Relaxed structures: Fm-3m Al(100) on P-43m Cu3VSe4(100)

8 cells of Al(100) on 2 of Cu3VSe4(100), with [010] along [011]; the film is strained by −1.4% and −1.4% in the plane and +1.7% along its normal. The learned potential PET-MAD placed the film on the substrate, for up to three pairs of terminations. DFT then relaxed up to 6 Å on each side of the interface, with the rest of the substrate held and the rest of the film rigid, and the same atoms of each slab alone.

The interface (Al48Cu24Se32V8), relaxed in r2SCAN+rVV10:
112
Lattice="5.5464 5.5464 0 -5.5464 5.5464 0 0 0 48" pbc="T T F"
Cu 2.764 2.769 7.241
Se -1.466 4.08 8.334
Se 1.457 7.002 8.331
Se 1.376 1.379 8.388
Se -1.387 9.703 8.388
Cu -0.022 2.81 9.724
Cu -2.738 5.523 9.721
Cu 2.727 5.563 9.723
Cu 0.015 8.27 9.722
V 2.77 8.315 9.697
V 2.768 2.768 9.783
Se 1.412 4.126 11.099
Se -1.422 6.956 11.099
Se 4.125 6.958 11.078
Se 1.412 9.669 11.077
Cu -2.773 2.773 12.505
Cu 2.773 2.773 12.505
Se 1.415 1.415 13.921
Se -1.415 4.131 13.921
Se 4.131 4.131 13.921
Se 1.415 6.962 13.921
V -2.773 2.773 15.278
Cu 0 2.773 15.278
V 2.773 2.773 15.278
Cu -2.773 5.546 15.278
Cu 2.773 5.546 15.278
Cu 0 8.32 15.278
Se -1.415 1.415 16.636
Se -4.131 4.131 16.636
Se 1.415 4.131 16.636
Se -1.415 6.962 16.636
Cu -2.773 2.773 18.052
Cu 2.773 2.773 18.052
Se 1.415 1.415 19.467
Se -1.415 4.131 19.467
Se 4.131 4.131 19.467
Se 1.415 6.962 19.467
V -2.773 2.773 20.825
Cu 0 2.773 20.825
V 2.773 2.773 20.825
Cu -2.773 5.546 20.825
Cu 2.773 5.546 20.825
Cu 0 8.32 20.825
Se -1.415 1.415 22.183
Se -4.131 4.131 22.183
Se 1.415 4.131 22.183
Se -1.415 6.962 22.183
Cu -2.767 2.78 23.57
Cu 2.78 2.78 23.583
Se 1.416 1.422 25
Se 4.142 4.147 24.995
Se -1.397 4.155 24.965
Se 1.409 6.96 24.97
V -2.767 2.786 26.282
Cu 0.025 2.831 26.347
V 2.78 2.786 26.341
Cu 2.74 5.542 26.348
Cu -2.722 5.577 26.346
Cu -0.011 8.291 26.346
Se -4.123 4.145 27.649
Se -1.41 1.433 27.653
Se 1.473 4.096 27.772
Se -1.457 7.025 27.772
Cu -2.763 2.796 29.103
Al 1.44 4.143 30.487
Al -1.419 7.002 30.487
Al -1.381 1.417 30.65
Al -4.144 4.181 30.648
Al 1.345 1.361 30.664
Al -1.333 4.229 30.653
Al 4.222 4.237 30.664
Al 1.353 6.915 30.654
Al 0.016 2.812 32.641
Al 2.784 2.8 32.591
Al -2.751 5.578 32.64
Al 2.772 5.568 32.641
Al 0.006 8.335 32.641
Al 0.011 0.027 32.723
Al -2.762 2.8 32.686
Al 0.011 5.573 32.651
Al -1.37 1.408 34.682
Al 1.411 1.427 34.698
Al -4.154 4.192 34.682
Al -1.376 4.187 34.697
Al 1.395 4.189 34.661
Al 4.157 4.173 34.698
Al -1.374 6.958 34.661
Al 1.398 6.961 34.697
Al 0.011 0.027 36.754
Al -2.763 2.8 36.754
Al 0.011 2.8 36.754
Al 2.784 2.8 36.754
Al -2.763 5.573 36.754
Al 0.011 5.573 36.754
Al 2.784 5.573 36.754
Al 0.011 8.347 36.754
Al -1.378 1.413 38.792
Al 1.395 1.413 38.792
Al -4.151 4.186 38.792
Al -1.378 4.186 38.792
Al 1.395 4.186 38.792
Al 4.168 4.186 38.792
Al -1.378 6.959 38.792
Al 1.395 6.959 38.792
Al 0.009 0.025 40.842
Al -2.764 2.798 40.842
Al 0.009 2.798 40.842
Al 2.782 2.798 40.842
Al -2.764 5.571 40.842
Al 0.009 5.571 40.842
Al 2.782 5.571 40.842
Al 0.009 8.344 40.842

The strained slab of Fm-3m Al(100) alone (Al48), relaxed in r2SCAN+rVV10:
48
Lattice="5.5464 5.5464 0 -5.5464 5.5464 0 0 0 24" pbc="T T F"
Al -1.373 1.416 6.898
Al 1.4 1.416 6.898
Al -4.146 4.189 6.898
Al -1.373 4.189 6.898
Al 1.4 4.189 6.898
Al 4.173 4.189 6.898
Al -1.373 6.962 6.898
Al 1.4 6.962 6.898
Al 0.014 0.029 8.93
Al -2.76 2.803 8.93
Al 0.014 2.803 8.93
Al 2.787 2.803 8.93
Al -2.76 5.576 8.93
Al 0.014 5.576 8.93
Al 2.787 5.576 8.93
Al 0.014 8.349 8.93
Al -1.373 1.416 10.952
Al 1.401 1.416 10.952
Al -4.146 4.189 10.952
Al -1.373 4.189 10.952
Al 1.4 4.189 10.952
Al 4.174 4.189 10.952
Al -1.373 6.962 10.952
Al 1.401 6.962 10.952
Al 0.014 0.029 13.018
Al -2.759 2.803 13.018
Al 0.014 2.803 13.018
Al 2.787 2.803 13.018
Al -2.759 5.576 13.018
Al 0.014 5.576 13.018
Al 2.787 5.576 13.018
Al 0.014 8.349 13.018
Al -1.375 1.415 15.056
Al 1.399 1.415 15.056
Al -4.148 4.188 15.056
Al -1.375 4.188 15.056
Al 1.399 4.188 15.056
Al 4.172 4.188 15.056
Al -1.374 6.961 15.056
Al 1.399 6.961 15.056
Al 0.013 0.027 17.107
Al -2.761 2.8 17.107
Al 0.013 2.8 17.107
Al 2.786 2.8 17.107
Al -2.76 5.573 17.107
Al 0.013 5.573 17.107
Al 2.786 5.573 17.107
Al 0.013 8.347 17.107
